Relaxed crystal structures

Y2Si (I4/mmm), relaxed in r2SCAN:
{"group": "I4/mmm", "cell": {"a": 4.825, "c": 14.108}, "sites": [["Y", "4c", 0, 0.5, 0], ["Y", "4d", 0, 0.5, 0.25], ["Si", "4e", 0, 0, 0.1314]]}

Y2Si (P-62m), relaxed in r2SCAN:
{"group": "P-62m", "cell": {"a": 7.886, "c": 4.249}, "sites": [["Y", "3f", 0.2546, 0, 0], ["Y", "3g", 0.5906, 0, 0.5], ["Si", "2c", "1/3", "2/3", 0], ["Si", "1b", 0, 0, 0.5]]}

Y2Si (Pnma), no spin, relaxed in r2SCAN:
{"group": "Pnma", "cell": {"a": 7.482, "b": 4.39, "c": 9.246}, "sites": [["Y", "4c", 0.8663, 0.25, 0.0662], ["Y", "4c", 0.9572, 0.25, 0.6691], ["Si", "4c", 0.2636, 0.25, 0.1275]]}

Y2Si (Amm2), relaxed in r2SCAN:
{"group": "Amm2", "cell": {"a": 6.401, "b": 14.761, "c": 8.349}, "sites": [["Y", "2a", 0, 0, 0.243], ["Y", "4d", 0, 0.122, 0.8702], ["Y", "2b", 0.5, 0, 0.7519], ["Y", "4e", 0.5, 0.1214, 0.1209], ["Y", "8f", 0.2535, 0.328, -0.0008], ["Si", "4d", 0, 0.3058, 0.6949], ["Si", "2b", 0.5, 0, 0.396], ["Si", "4e", 0.5, 0.3037, 0.3002]]}

Y2Si (P-31m), relaxed in r2SCAN:
{"group": "P-31m", "cell": {"a": 8.445, "c": 30.351}, "sites": [["Y", "6k", 0.7444, 0, 0.0391], ["Y", "6k", 0.2472, 0, 0.1342], ["Y", "6k", 0.7557, 0, 0.2373], ["Y", "6k", 0.2439, 0, 0.3419], ["Y", "6k", 0.7564, 0, 0.4473], ["Y", "4h", "1/3", "2/3", 0.0731], ["Y", "4h", "1/3", "2/3", 0.1827], ["Y", "4h", "1/3", "2/3", 0.2888], ["Y", "4h", "1/3", "2/3", 0.3945], ["Y", "2d", "1/3", "2/3", 0.5], ["Si", "6k", 0.6005, 0, 0.1287], ["Si", "6k", 0.3939, 0, 0.2362], ["Si", "6k", 0.6062, 0, 0.3417], ["Si", "6k", 0.394, 0, 0.4473]]}

Y2Si (I4/mcm), relaxed in r2SCAN:
{"group": "I4/mcm", "cell": {"a": 7.099, "c": 6.08}, "sites": [["Y", "8h", 0.1689, 0.6689, 0], ["Si", "4a", 0, 0, 0.25]]}

Y2Si (P4/nmm), relaxed in r2SCAN:
{"group": "P4/nmm", "origin": 1, "cell": {"a": 4.361, "c": 8.019}, "sites": [["Y", "2a", 0, 0, 0], ["Y", "2c", 0, 0.5, 0.3588], ["Si", "2c", 0, 0.5, 0.7283]]}

Y2Si (Pmma), relaxed in r2SCAN:
{"group": "Pmma", "cell": {"a": 6.339, "b": 23.146, "c": 8.464}, "sites": [["Y", "2e", 0.25, 0, 0.2436], ["Y", "2f", 0.25, 0.5, 0.6695], ["Y", "4g", 0, 0.2108, 0], ["Y", "4g", 0, 0.4224, 0], ["Y", "4h", 0, 0.1055, 0.5], ["Y", "4k", 0.25, 0.0774, 0.8777], ["Y", "4k", 0.25, 0.2397, 0.3787], ["Y", "4k", 0.25, 0.3181, 0.7506], ["Y", "4k", 0.25, 0.3917, 0.3808], ["Si", "2e", 0.25, 0, 0.6069], ["Si", "2f", 0.25, 0.5, 0.2199], ["Si", "4k", 0.25, 0.1244, 0.197], ["Si", "4k", 0.25, 0.1932, 0.6958], ["Si", "4k", 0.25, 0.3154, 0.1073]]}
